Relaxed point defects in Y2Si3O3N4 (P-421m)

Each is one defect in a periodic cell, named by the atoms that it adds and removes. Nearby atoms may have rearranged, and its site needn't be the most stable one. Unless it was free, the lattice is the bulk crystal's, which may come from another functional.

One interstitial Si atom (N32O24Si25Y16, charge +4), loosely relaxed in r2SCAN:
97
Lattice="-7.592 -7.592 0 7.592 -7.592 0 0 -7.592 9.8049" pbc="T T T"
Si 2.689 -8.674 0.23
Si -2.69 -6.514 0.229
Si -4.943 -8.661 0.364
Si 4.942 -6.528 0.363
O -3.825 -7.576 0.92
O 3.823 -7.613 0.92
N -3.163 -12.644 0.957
N -4.43 -10.137 0.957
N 3.194 -10.119 0.98
N 1.28 -8.154 0.998
N -1.281 -7.034 0.996
N -3.194 -5.069 0.979
N -1.176 -14.709 1.213
N -6.418 -8.07 1.214
O 1.037 -12.349 1.39
O -1.059 -10.34 1.357
O 1.06 -4.847 1.358
O -1.033 -2.84 1.391
Si -0.001 -15.185 2.449
Y 2.799 -13.634 2.409
Y 1.2 -10.052 2.395
Y 4.792 -9.148 2.408
Y -1.2 -5.137 2.393
Y -1.551 -12.385 2.492
Y -6.04 -10.392 2.487
Y -2.458 -8.794 2.504
Y 2.457 -6.394 2.503
O -2.839 -14.149 3.507
O 2.746 -8.653 3.54
O -4.757 -8.628 3.507
O -2.747 -6.535 3.541
N -0.477 -16.36 3.684
N 0.477 -14.011 3.684
N -5.067 -11.992 3.918
N 2.543 -12.023 3.941
N -2.526 -10.787 3.919
N 5.049 -10.756 3.942
N -0.561 -8.874 3.902
N 0.559 -6.312 3.901
O -0.018 -11.417 3.978
O 0.019 -3.769 3.978
Si 1.066 -12.536 4.534
Si 6.526 -10.242 4.535
Si -1.08 -10.284 4.668
Si 1.08 -4.904 4.668
Si 0 -7.593 4.931
Si 0 -15.185 5.004
Si -3.797 -11.389 4.953
Si 3.795 -11.389 4.994
Si 2.738 -16.282 5.142
Si -2.739 -14.088 5.142
Si 4.925 -14.064 5.191
Si 2.665 -8.715 5.191
O -3.816 -15.197 5.774
O 3.815 -15.175 5.775
N 1.313 -15.725 5.878
N -1.315 -14.647 5.877
N -3.211 -12.673 5.928
N -4.384 -10.105 5.927
N 1.268 -8.156 5.944
N -1.268 -7.028 5.944
N 4.412 -12.657 5.968
N 3.178 -10.122 5.967
O -0.899 -17.741 6.14
O 0.9 -12.629 6.139
O -6.634 -12.365 6.289
O -0.959 -10.414 6.289
Y 1.288 -17.681 7.333
Y -2.46 -16.453 7.318
Y 2.459 -13.919 7.315
Y -1.287 -12.688 7.328
Y -5.097 -13.899 7.373
Y 6.325 -12.727 7.386
Y 1.267 -10.054 7.386
Y -2.498 -8.883 7.372
O 2.821 -16.146 8.414
O -2.821 -14.229 8.414
O -5.037 -16.085 8.564
O 5.034 -14.286 8.562
N -2.529 -18.365 8.737
N 2.529 -12.006 8.735
N 0.538 -21.463 8.825
N -0.564 -16.454 8.758
N 0.566 -13.918 8.759
N -5.08 -11.976 8.774
N -2.512 -10.802 8.776
N -0.539 -8.908 8.825
O -0.012 -18.963 8.929
O 0.01 -11.41 8.928
Si -1.122 -17.851 9.511
Si 1.121 -12.52 9.512
Si 1.097 -20.039 9.56
Si -1.097 -10.332 9.561
Si 3.795 -11.39 9.71
Si 0.001 -7.594 9.7
Si 0.001 -15.186 9.772
Si -3.797 -11.39 9.75

O in place of one Y atom (N32O25Si24Y15, charge -1, atomic moments summing to 1.5 μB), loosely relaxed in r2SCAN:
96
Lattice="-7.592 -7.592 0 7.592 -7.592 0 0 -7.592 9.8049" pbc="T T T"
Si -4.938 -8.701 0.245
Si 2.792 -8.769 0.267
Si -2.728 -6.513 0.276
Si 4.847 -6.488 0.269
N 3.609 -10.017 0.926
O -3.83 -7.61 0.891
O 3.57 -7.428 0.872
N -3.152 -12.62 0.996
N -4.426 -10.133 0.968
N 1.178 -8.389 0.956
N -6.361 -8.197 0.992
N 6.229 -7.108 1.001
N -1.291 -7.033 1.006
N -3.217 -5.092 1.022
O -1.27 -10.392 1.314
O -0.955 -2.865 1.345
O 0.944 -12.597 1.357
O 1.061 -4.826 1.385
O 0.894 -9.033 2.06
Y -1.184 -12.588 2.41
Y -6.331 -10.09 2.411
Y -2.554 -8.926 2.444
Y 5.043 -8.888 2.444
Y -1.309 -5.072 2.434
Y 2.464 -13.869 2.488
Y 2.662 -6.184 2.597
O -4.791 -8.59 3.534
O 3.036 -8.345 3.526
O -2.743 -14.026 3.572
O -2.723 -6.566 3.554
N -0.582 -16.458 3.876
N 0.44 -13.848 3.891
N -5.057 -11.902 3.942
N -2.483 -10.835 3.921
N 5.086 -10.848 3.869
N 0.628 -6.294 3.907
O 0.121 -11.264 4.042
N -0.827 -8.732 4.009
O 0.005 -3.793 3.998
N 2.634 -12.298 4.075
Si 1.088 -12.47 4.646
Si -1.052 -10.295 4.638
Si 6.489 -10.285 4.619
Si 1.107 -4.861 4.657
Si -0.034 -15.165 4.891
Si 3.835 -11.437 4.913
Si 0.028 -7.545 4.924
Si -3.762 -11.362 4.952
Si 2.735 -8.672 5.078
Si 2.707 -16.259 5.17
Si -2.692 -14.054 5.204
Si 4.937 -14.058 5.184
O 3.822 -15.16 5.791
O -3.822 -15.139 5.841
N 3.236 -10.104 5.839
N 1.289 -8.231 5.844
N 1.278 -15.731 5.891
N -4.343 -10.071 5.944
N -1.301 -14.648 5.954
N -3.216 -12.64 5.977
N 4.5 -12.632 5.978
N -1.241 -7.011 5.958
O -0.974 -17.963 6.253
O -6.588 -12.351 6.29
O 0.946 -12.385 6.303
O -0.974 -10.372 6.281
Y 1.268 -17.673 7.339
Y -2.533 -16.48 7.313
Y 2.523 -13.88 7.333
Y -1.277 -12.659 7.347
Y 1.305 -10.117 7.277
Y -5.082 -13.883 7.392
Y 6.311 -12.674 7.385
Y -2.489 -8.905 7.365
O -4.825 -16.177 8.414
O -2.815 -14.213 8.449
O 4.766 -14.22 8.437
O 2.726 -16.199 8.451
N -2.549 -18.402 8.702
N -2.433 -10.972 8.703
N -0.607 -16.477 8.751
N 0.648 -13.961 8.841
N -7.047 -13.919 8.767
N 2.56 -12.023 8.77
N -5.084 -11.943 8.838
N -0.608 -8.901 8.775
O 0.077 -11.409 8.911
O -0.014 -18.975 8.956
Si -1.164 -17.889 9.519
Si -1.077 -10.346 9.517
Si 1.084 -20.102 9.562
Si 1.157 -12.515 9.559
Si -0.109 -15.185 9.73
Si 7.543 -15.204 9.792
Si -3.723 -11.41 9.779
Si 3.81 -11.388 9.771

O in place of one Y atom (N32O25Si24Y15, charge -3), loosely relaxed in r2SCAN:
96
Lattice="-7.592 -7.592 0 7.592 -7.592 0 0 -7.592 9.8049" pbc="T T T"
Si 7.574 -7.58 0.01
Si 3.794 -3.842 0.031
O 1.646 -10.065 0.235
Si 2.614 -8.61 0.244
Si -4.931 -8.749 0.274
Si -2.718 -6.556 0.287
Si 4.92 -6.522 0.314
N 3.096 -10.185 0.787
N 1.478 -7.527 0.839
O 3.98 -7.782 0.894
O -3.862 -7.614 0.917
N -1.212 -14.51 1.049
N -4.408 -10.16 1.031
N -6.376 -8.284 0.994
N -3.179 -5.091 0.983
N -3.273 -12.722 1.056
N -1.319 -7.09 1.062
O 1.04 -12.654 1.34
O -1.206 -10.456 1.389
O 0.896 -4.703 1.383
O -1.109 -2.765 1.378
Y -1.307 -5.1 2.448
Y 2.468 -13.9 2.525
Y -1.177 -12.593 2.452
Y -6.315 -10.134 2.451
Y -2.495 -8.935 2.498
Y 2.536 -6.334 2.453
Y 5.116 -8.803 2.591
O 2.99 -8.429 3.523
O -2.703 -14.161 3.587
O -4.813 -8.607 3.572
O -2.751 -6.528 3.579
N 0.472 -13.87 3.93
N -5.091 -11.939 3.908
N -2.476 -10.948 3.926
N 5.069 -10.804 3.929
N 0.55 -6.316 3.892
N -0.566 -16.463 3.954
N -0.893 -8.771 4.047
O -0.021 -3.806 4.029
N 2.634 -12.283 4.051
O 0.115 -11.28 4.072
Si 1.092 -4.906 4.646
Si 1.1 -12.465 4.657
Si -1.083 -10.303 4.654
Si 6.494 -10.298 4.687
Si -3.794 -11.416 4.93
Si 3.808 -11.439 4.938
Si -0.052 -7.578 4.914
Si -0.008 -15.164 4.96
Si 2.703 -8.705 5.085
Si 2.695 -16.284 5.213
Si -2.693 -14.102 5.219
Si 4.924 -14.047 5.213
O -3.773 -15.248 5.841
O 3.802 -15.152 5.799
N 1.272 -8.197 5.842
N -4.335 -10.105 5.946
N 3.15 -10.144 5.858
N 1.286 -15.736 5.963
N -1.284 -14.624 5.991
N -3.29 -12.711 5.965
N 4.449 -12.63 6.01
N -1.25 -6.95 5.994
O -0.995 -17.977 6.316
O -6.594 -12.408 6.277
O 0.977 -12.369 6.309
O -0.988 -10.413 6.309
Y -5.11 -13.964 7.337
Y 1.281 -10.107 7.261
Y -2.477 -16.477 7.413
Y 2.5 -13.874 7.387
Y 6.324 -12.684 7.384
Y -1.283 -12.632 7.351
Y -2.5 -8.838 7.359
Y 1.377 -17.678 7.56
O -4.821 -16.247 8.441
O 2.881 -16.06 8.387
O -2.823 -14.283 8.463
O 4.82 -14.146 8.479
N -6.983 -13.975 8.748
N 0.292 -13.749 8.723
N -5.047 -12.109 8.727
N -2.486 -10.888 8.747
N -2.538 -18.379 8.815
N 2.518 -12.058 8.834
N -0.73 -8.796 8.823
N -0.503 -16.479 8.874
O 0.089 -11.215 8.943
O -0.061 -19.087 8.955
Si 1.119 -20.151 9.54
Si -1.136 -10.252 9.548
Si -1.092 -17.906 9.595
Si 1.042 -12.465 9.557
Si -3.776 -11.499 9.694
Si -0.014 -15.077 9.802

O in place of one Y atom (N32O25Si24Y15, charge -5), loosely relaxed in r2SCAN:
96
Lattice="-7.592 -7.592 0 7.592 -7.592 0 0 -7.592 9.8049" pbc="T T T"
Si -0.028 -15.163 0.023
Si -3.769 -11.418 0.022
Si -0.026 -7.512 0.008
Si -3.713 -3.827 0.008
Si 2.55 -8.838 0.275
Si -4.943 -8.742 0.274
Si -2.733 -6.531 0.297
Si 4.895 -6.496 0.343
N 3.707 -9.979 0.888
N 1.41 -7.683 0.892
O -3.84 -7.64 0.912
N -4.444 -10.165 1.01
N -6.366 -8.244 1.01
O 3.824 -7.563 0.961
N -1.243 -14.559 1.061
N -3.163 -12.633 1.06
N -1.318 -7.027 1.064
N -3.23 -5.118 1.068
O 0.991 -12.604 1.364
O -1.209 -10.399 1.365
O 0.948 -4.762 1.384
O -0.964 -2.856 1.384
Y -1.195 -12.59 2.438
Y -6.343 -10.141 2.445
Y 5.009 -8.893 2.409
Y 2.496 -6.381 2.411
Y 2.468 -13.879 2.493
Y -2.487 -8.922 2.494
Y -1.303 -5.104 2.454
O 2.96 -8.431 3.537
O -2.732 -14.121 3.574
O -4.804 -8.604 3.569
O -2.754 -6.552 3.593
N -0.537 -16.487 3.91
N 0.471 -13.875 3.918
N -5.096 -11.928 3.911
N -2.485 -10.919 3.918
N 5.064 -10.836 3.919
N 0.555 -6.327 3.916
N 2.621 -12.273 4.041
N -0.881 -8.77 4.041
O -0.03 -3.829 4.034
O 0.096 -11.294 4.082
Si 1.094 -12.479 4.656
Si -1.089 -10.296 4.656
Si 6.482 -10.293 4.654
Si 1.098 -4.91 4.653
Si -0.02 -15.184 4.924
Si -3.793 -11.411 4.925
Si 3.805 -11.445 4.932
Si -0.054 -7.584 4.93
Si 2.694 -8.695 5.094
Si 2.698 -16.285 5.208
Si -2.709 -14.1 5.193
Si 4.919 -14.064 5.224
O -3.817 -15.206 5.848
O 3.812 -15.174 5.814
N 1.286 -15.723 5.942
N -4.333 -10.106 5.943
N 3.16 -10.138 5.856
N 1.252 -8.225 5.857
N -1.306 -14.657 5.956
N -3.265 -12.696 5.957
N 4.431 -12.645 6.007
N -1.253 -6.956 6.005
O -1.015 -17.971 6.286
O -6.577 -12.408 6.285
O 0.984 -12.377 6.307
O -0.988 -10.408 6.307
Y 1.279 -10.107 7.242
Y -1.262 -12.657 7.35
Y -2.506 -16.468 7.402
Y -5.08 -13.899 7.404
Y 2.516 -13.935 7.432
Y 6.3 -12.686 7.396
Y -2.546 -8.874 7.437
Y 1.334 -17.646 7.553
O -4.844 -16.235 8.441
O 2.936 -16.046 8.388
O -2.85 -14.241 8.471
O 4.844 -14.139 8.497
N 0.336 -13.773 8.733
N -2.381 -11.059 8.733
N -2.555 -18.362 8.783
N -0.706 -16.386 8.828
N -6.975 -13.948 8.783
N -4.995 -12.099 8.83
O -0.145 -19.129 8.939
N 2.571 -12.122 8.853
O 0.184 -11.207 8.939
N -0.731 -8.823 8.853
Si 1.117 -20.08 9.562
Si -1.091 -17.866 9.564
Si 1.084 -12.488 9.557
Si -1.098 -10.31 9.558
O 1.416 -17.567 9.668

O in place of one Y atom (N32O25Si24Y15, charge -2, atomic moments summing to 0.8 μB), loosely relaxed in r2SCAN:
96
Lattice="-7.592 -7.592 0 7.592 -7.592 0 0 -7.592 9.8049" pbc="T T T"
Si 2.799 -8.76 0.262
Si -4.928 -8.709 0.254
Si -2.728 -6.52 0.27
Si 4.867 -6.484 0.278
N 3.613 -10.015 0.925
N 1.202 -8.326 0.871
O -3.799 -7.64 0.902
O 3.612 -7.439 0.884
N -3.147 -12.621 1.002
N -4.459 -10.157 0.964
N -6.348 -8.185 0.997
N 6.249 -7.1 1.014
N -1.274 -7.005 0.98
N -3.237 -5.105 1.02
O -1.279 -10.401 1.31
O -0.948 -2.863 1.346
O 0.956 -12.583 1.36
O 1.046 -4.859 1.366
O 0.791 -8.933 1.985
Y -1.199 -12.57 2.434
Y -6.318 -10.096 2.414
Y 5.036 -8.879 2.45
Y -1.299 -5.088 2.431
Y 2.473 -13.87 2.484
Y -2.458 -8.905 2.516
Y 2.618 -6.232 2.589
O -4.765 -8.584 3.524
O 3.011 -8.362 3.531
O -2.756 -14.069 3.571
O -2.702 -6.509 3.573
N -0.565 -16.467 3.873
N 0.445 -13.849 3.89
N -5.071 -11.93 3.926
N -2.457 -10.952 3.903
N 5.08 -10.837 3.882
N 0.609 -6.324 3.924
N 2.633 -12.288 4.049
O 0.002 -3.807 3.995
O 0.133 -11.249 4.062
N -0.98 -8.741 4.161
Si 1.092 -12.464 4.636
Si 6.494 -10.289 4.617
Si -1.077 -10.312 4.666
Si 1.097 -4.885 4.658
Si -0.022 -15.169 4.886
Si -3.762 -11.398 4.928
Si 3.819 -11.435 4.913
Si -0.045 -7.565 4.956
Si 2.698 -8.675 5.082
Si 2.737 -16.259 5.157
Si -2.702 -14.074 5.202
Si 4.958 -14.026 5.208
O -3.834 -15.158 5.841
O 3.851 -15.161 5.786
N 3.209 -10.107 5.836
N 1.301 -15.738 5.878
N -1.301 -14.66 5.944
N -4.318 -10.081 5.915
N 1.257 -8.233 5.856
N -3.243 -12.669 5.98
N 4.451 -12.618 6.003
N -1.213 -6.872 6.018
O -0.973 -17.966 6.252
O 0.977 -12.397 6.296
O -6.567 -12.334 6.29
O -0.979 -10.472 6.317
Y 1.291 -17.679 7.328
Y -2.547 -16.483 7.312
Y 2.55 -13.872 7.316
Y -1.265 -12.667 7.339
Y 1.301 -10.125 7.265
Y -2.448 -8.9 7.319
Y -5.085 -13.88 7.384
Y 6.305 -12.645 7.398
O -4.824 -16.183 8.422
O 2.777 -16.194 8.432
O -2.837 -14.215 8.444
O 4.778 -14.211 8.449
N -2.558 -18.389 8.712
N -0.637 -16.463 8.729
N -2.423 -10.979 8.712
N -7.033 -13.906 8.777
N 0.603 -13.932 8.77
N 2.568 -12.05 8.772
N -5.082 -11.923 8.832
N -0.607 -8.887 8.779
O 0.097 -11.382 8.913
O -0.006 -18.951 8.961
Si -1.167 -17.87 9.519
Si 1.149 -12.523 9.538
Si -1.072 -10.336 9.517
Si 1.089 -20.085 9.566
Si -0.095 -15.172 9.695
Si 7.554 -15.191 9.799
Si -3.721 -11.408 9.782
Si 3.808 -11.399 9.779

O in place of one Y atom (N32O25Si24Y15, charge -4, atomic moments summing to 0.8 μB), loosely relaxed in r2SCAN:
96
Lattice="-7.592 -7.592 0 7.592 -7.592 0 0 -7.592 9.8049" pbc="T T T"
Si -0.029 -15.171 0.025
Si -3.78 -11.419 0.024
Si 2.618 -8.777 0.275
Si -4.949 -8.747 0.274
Si -2.743 -6.541 0.293
Si 4.904 -6.486 0.331
N 3.691 -9.986 0.891
N 1.401 -7.709 0.892
O -3.847 -7.646 0.912
O 3.821 -7.564 0.937
N -4.452 -10.171 1.011
N -6.372 -8.248 1.013
N -1.323 -7.041 1.048
N -1.248 -14.566 1.062
N -3.172 -12.637 1.062
N -3.242 -5.122 1.051
O 0.988 -12.61 1.368
O -1.217 -10.402 1.368
O 0.95 -4.781 1.381
O -0.977 -2.853 1.382
Y -1.196 -12.589 2.443
Y -6.34 -10.14 2.443
Y 5.034 -8.875 2.443
Y 2.517 -6.357 2.447
Y -1.307 -5.106 2.449
Y 2.464 -13.891 2.5
Y -2.5 -8.926 2.5
O 2.965 -8.425 3.53
O -2.74 -14.131 3.576
O -4.808 -8.608 3.572
O -2.75 -6.549 3.587
N -0.549 -16.483 3.914
N 0.465 -13.875 3.921
N -5.092 -11.94 3.915
N -2.485 -10.924 3.922
N 5.063 -10.832 3.914
N 0.559 -6.327 3.912
N 2.62 -12.28 4.042
N -0.886 -8.771 4.041
O -0.028 -3.827 4.033
O 0.098 -11.293 4.08
Si 1.092 -12.479 4.656
Si -1.087 -10.298 4.656
Si 6.481 -10.296 4.655
Si 1.095 -4.91 4.655
Si -0.022 -15.183 4.93
Si -3.792 -11.412 4.931
Si 3.804 -11.444 4.926
Si -0.053 -7.586 4.925
Si 2.696 -8.694 5.089
Si 2.694 -16.288 5.211
Si -2.709 -14.099 5.2
Si 4.922 -14.061 5.219
O -3.817 -15.207 5.847
O 3.812 -15.173 5.806
N 1.282 -15.729 5.947
N -4.339 -10.108 5.948
N 3.164 -10.136 5.852
N 1.255 -8.223 5.854
N -1.306 -14.654 5.964
N -3.263 -12.696 5.965
N 4.436 -12.641 6.003
N -1.251 -6.955 6.002
O -1.015 -17.974 6.288
O -6.582 -12.408 6.288
O 0.98 -12.376 6.308
O -0.985 -10.41 6.308
Y 1.283 -10.106 7.245
Y -1.263 -12.655 7.349
Y -2.515 -16.474 7.386
Y -5.085 -13.907 7.387
Y 2.523 -13.912 7.401
Y 6.304 -12.681 7.385
Y -2.523 -8.868 7.406
Y 1.332 -17.648 7.542
O -4.847 -16.237 8.441
O 2.928 -16.053 8.399
O -2.856 -14.247 8.468
O 4.848 -14.135 8.489
N 0.354 -13.783 8.736
N -2.39 -11.041 8.735
N -2.565 -18.353 8.785
N -0.637 -16.426 8.819
N -6.965 -13.955 8.786
N 2.571 -12.127 8.848
N -5.035 -12.027 8.822
N -0.735 -8.822 8.849
O -0.129 -19.112 8.949
O 0.177 -11.215 8.938
Si 1.104 -20.098 9.569
Si -1.115 -17.878 9.569
Si 1.085 -12.485 9.554
Si -1.094 -10.308 9.554
O 1.449 -17.535 9.778
Si -0.037 -15.107 9.798
Si -3.714 -11.427 9.8

O in place of one Si atom (N32O25Si23Y16, charge +2), loosely relaxed in r2SCAN:
96
Lattice="-7.592 -7.592 0 7.592 -7.592 0 0 -7.592 9.8049" pbc="T T T"
Si 3.778 -11.399 0.006
O 0.105 -14.954 0.131
Si -4.997 -8.634 0.197
Si 4.996 -6.468 0.184
Si 2.766 -8.66 0.257
Si -2.72 -6.53 0.264
N -1.037 -14.437 0.935
N -4.631 -10.11 0.928
O 4.007 -7.652 0.853
O -3.855 -7.62 0.893
N -3.149 -12.669 0.982
N 3.188 -10.118 1.003
N 1.371 -8.058 1.006
N -6.417 -7.932 1.023
N -1.301 -7.086 1.004
N -3.217 -5.09 1.002
O -0.992 -10.367 1.389
O 0.956 -4.822 1.37
O -0.965 -2.713 1.372
O 0.999 -12.311 1.451
Y 1.298 -10.044 2.447
Y -1.264 -5.144 2.438
Y 2.525 -13.825 2.527
Y -1.27 -12.591 2.507
Y -6.36 -10.13 2.48
Y -2.505 -8.851 2.479
Y 5.071 -8.938 2.541
Y 2.534 -6.302 2.453
O -2.764 -14.184 3.513
O -4.84 -8.584 3.503
O 2.827 -8.593 3.531
O -2.815 -6.586 3.516
N -0.574 -16.474 3.903
N 0.56 -13.878 3.905
N -5.083 -11.96 3.878
N 2.513 -11.935 3.909
N -2.524 -10.816 3.882
N 5.074 -10.82 3.902
N -0.63 -8.836 3.884
N 0.6 -6.332 3.863
O 0.012 -11.333 4.03
O -0.017 -3.83 4.031
Si -1.118 -10.26 4.645
Si 1.106 -4.922 4.64
Si 1.089 -12.459 4.655
Si 6.495 -10.303 4.657
Si -0.005 -15.176 4.907
Si -3.81 -11.39 4.898
Si 3.791 -11.377 4.922
Si -0.003 -7.581 4.887
Si 2.673 -16.286 5.146
Si -2.691 -14.078 5.156
Si 4.88 -14.078 5.153
Si 2.704 -8.69 5.168
O -3.799 -15.169 5.786
O 3.789 -15.189 5.76
N 1.268 -15.757 5.918
N -1.281 -14.606 5.92
N -3.226 -12.663 5.91
N 4.349 -12.668 5.921
N -4.396 -10.113 5.899
N 3.246 -10.093 5.937
N 1.266 -8.184 5.889
N -1.272 -6.968 5.886
O -0.995 -18.003 6.291
O -6.599 -12.445 6.285
O 0.979 -12.363 6.286
O -1.026 -10.37 6.277
Y -5.062 -13.915 7.349
Y 2.469 -13.907 7.341
Y -1.288 -12.693 7.346
Y 6.27 -12.66 7.262
Y 1.269 -10.089 7.307
Y -2.548 -8.869 7.332
Y 1.276 -17.68 7.355
Y -2.49 -16.455 7.356
O 2.834 -16.153 8.426
O -4.877 -16.109 8.391
O -2.824 -14.219 8.435
O 4.885 -14.196 8.382
N -0.56 -8.942 8.637
N -0.479 -16.51 8.797
N 0.508 -13.903 8.765
N 2.536 -12.072 8.803
N -5.126 -11.982 8.812
N -2.522 -10.815 8.812
O -0.088 -19.08 8.938
N -2.583 -18.275 8.852
O 0.001 -11.39 8.913
N -6.96 -13.997 8.972
Si 1.084 -12.512 9.539
Si 1.079 -20.044 9.645
Si -1.108 -17.88 9.559
Si -1.096 -10.292 9.55
Si 0.024 -15.192 9.8
Si 3.748 -11.377 9.799

O in place of one Si atom (N32O25Si23Y16, charge +4), loosely relaxed in r2SCAN:
96
Lattice="-7.592 -7.592 0 7.592 -7.592 0 0 -7.592 9.8049" pbc="T T T"
Si -7.558 -7.645 0.044
Si -3.788 -11.354 0.058
Si -2.652 -6.429 0.241
O 1.987 -9.398 0.271
Si -4.85 -8.639 0.326
Si 4.772 -6.571 0.321
N 1.303 -8.452 0.938
O -3.745 -7.506 0.902
N -1.188 -6.991 0.943
N -3.175 -12.653 1.04
N 2.943 -10.072 0.965
O 3.651 -7.553 1.009
N 6.251 -7.144 0.996
N -3.164 -4.972 0.967
N -4.27 -10.046 1.073
N -6.268 -8.126 1.093
O 1.009 -12.428 1.408
O -1.026 -10.37 1.423
O 1.058 -4.842 1.425
O -0.984 -2.758 1.458
Y -1.185 -12.847 2.297
Y 4.901 -8.846 2.31
Y -1.181 -5.073 2.356
Y 2.575 -13.922 2.544
Y -6.17 -10.096 2.464
Y -2.482 -8.77 2.453
Y 2.561 -6.308 2.514
Y 1.197 -10.131 2.65
O -2.677 -6.473 3.414
O -4.69 -8.575 3.472
O -2.714 -14.249 3.551
O 2.698 -8.573 3.588
N 0.659 -13.91 3.934
N 2.464 -11.804 3.936
N -0.44 -8.924 3.926
N 0.61 -6.352 3.92
N -5.115 -11.893 3.998
N 5.037 -10.426 3.98
O -0.226 -11.519 4.069
O -0.132 -3.925 4.063
N -0.009 -16.636 4.167
N -2.683 -10.388 4.208
Si 1.088 -12.452 4.683
Si 6.52 -10.331 4.74
Si 1.047 -4.926 4.692
Si -1.046 -10.236 4.774
Si 0.003 -15.09 4.903
Si -3.782 -11.51 4.926
Si 3.792 -11.211 4.937
Si -0.023 -7.582 4.949
Si 4.846 -13.942 5.053
Si 2.811 -16.197 5.171
Si -2.665 -14.146 5.181
Si 2.624 -8.636 5.234
O 3.332 -14.617 5.343
N 1.047 -16.441 5.382
N -3.542 -9.853 5.464
O -3.824 -15.14 5.817
N 4.548 -12.475 5.835
N -1.25 -14.702 5.939
N -3.073 -12.665 5.885
N -1.449 -7.106 5.862
N 3.147 -10.044 6.012
N 1.232 -8.083 6.028
O -6.616 -12.384 6.321
O 0.99 -12.439 6.313
O -1.007 -18.016 6.364
O -0.898 -10.403 6.379
O 2.766 -16.187 7.054
Y -1.22 -12.72 7.309
Y 1.129 -17.68 7.443
Y -2.595 -16.537 7.394
Y -5.165 -13.966 7.425
Y 2.678 -13.741 7.403
Y 6.281 -12.682 7.366
Y -2.409 -8.791 7.395
Y 1.278 -10.068 7.46
O -2.745 -14.135 8.418
O -4.763 -16.137 8.493
O 4.712 -14.22 8.465
N -2.54 -18.409 8.805
N -0.559 -16.523 8.762
N 0.813 -14.013 8.828
N -7.03 -13.939 8.836
N -5.121 -11.943 8.761
N -0.417 -8.96 8.832
N 2.474 -11.844 8.855
N -2.623 -10.531 8.924
O -0.05 -19.031 8.997
O -0.185 -11.594 9.042
Si 1.085 -20.112 9.571
Si -1.137 -17.911 9.585
Si 1.119 -12.519 9.592
Si -1.095 -10.287 9.623
Si -0.004 -15.22 9.685
Si -3.837 -11.394 9.717

O in place of one Si atom (N32O25Si23Y16, charge -2), loosely relaxed in r2SCAN:
96
Lattice="-7.592 -7.592 0 7.592 -7.592 0 0 -7.592 9.8049" pbc="T T T"
Si -3.785 -11.362 0.007
Si 3.783 -11.347 0.009
Si -7.567 -7.581 0.007
Si 0.042 -7.606 0.009
Si -4.874 -8.668 0.273
Si -2.661 -6.458 0.271
Si 4.867 -6.519 0.294
O 1.923 -9.468 0.435
O -3.765 -7.561 0.897
N -1.245 -14.586 1.006
N -3.198 -12.631 1.007
N -4.356 -10.084 1.031
N -6.289 -8.149 1.031
O 3.821 -7.564 0.965
N -1.231 -6.988 1.009
N -3.19 -5.027 1.009
N 3.134 -10.136 1.144
N 1.25 -8.254 1.148
O 0.994 -12.401 1.371
O -1.013 -10.396 1.372
O 1.002 -4.773 1.355
O -0.977 -2.795 1.355
Y -1.301 -12.688 2.418
Y -6.303 -10.098 2.442
Y 4.995 -8.839 2.364
Y 2.548 -6.39 2.366
Y -1.265 -5.061 2.43
Y 2.492 -13.896 2.479
Y 1.268 -10.124 2.462
Y -2.51 -8.896 2.48
O -2.794 -14.18 3.543
O -4.805 -8.601 3.515
O -2.769 -6.564 3.491
O 2.81 -8.577 3.558
N 5.047 -10.817 3.829
N 0.57 -6.339 3.829
N -0.595 -16.461 3.864
N 0.563 -13.915 3.879
N -5.074 -11.979 3.864
N 2.513 -12.006 3.917
N -2.527 -10.826 3.88
N -0.62 -8.875 3.919
O -0.015 -11.403 4.019
O -0.013 -3.807 4.014
Si 6.456 -10.282 4.602
Si 1.105 -4.93 4.602
Si 1.083 -12.508 4.654
Si -1.12 -10.304 4.655
Si -0.006 -15.202 4.886
Si -3.815 -11.393 4.887
Si 3.802 -11.389 4.887
Si -0.002 -7.584 4.888
Si 4.916 -14.063 5.13
Si 2.689 -16.29 5.161
Si -2.7 -14.086 5.169
Si 2.696 -8.691 5.177
O 3.813 -15.168 5.676
O -3.794 -15.184 5.819
N 1.272 -15.749 5.893
N -1.275 -14.605 5.912
N -3.221 -12.663 5.913
N 4.406 -12.649 5.895
N -4.362 -10.115 5.894
N 3.213 -10.118 5.908
N 1.269 -8.17 5.909
N -1.262 -6.977 5.894
O -1.117 -17.982 6.232
O -6.594 -12.504 6.231
O 0.963 -12.391 6.281
O -1.002 -10.425 6.282
Y -1.284 -12.67 7.301
Y 6.337 -12.641 7.292
Y 1.286 -10.103 7.34
Y -2.485 -16.488 7.355
Y -5.102 -13.874 7.353
Y 2.588 -13.945 7.408
Y -2.559 -8.799 7.409
Y 1.543 -17.437 7.644
O 3.004 -15.976 8.072
O -4.778 -16.166 8.443
O -2.766 -14.155 8.444
O 4.887 -14.09 8.447
N -2.525 -18.337 8.799
N -0.533 -16.459 8.805
N -6.95 -13.913 8.799
N 0.655 -13.937 8.824
N -5.071 -11.92 8.805
N 2.512 -11.891 8.791
N -2.548 -10.734 8.823
N -0.504 -8.875 8.791
O -0.018 -18.997 8.914
O -0.045 -11.432 8.893
Si 1.102 -20.065 9.54
Si -1.085 -17.879 9.541
Si 1.116 -12.479 9.529
Si -1.091 -10.272 9.529
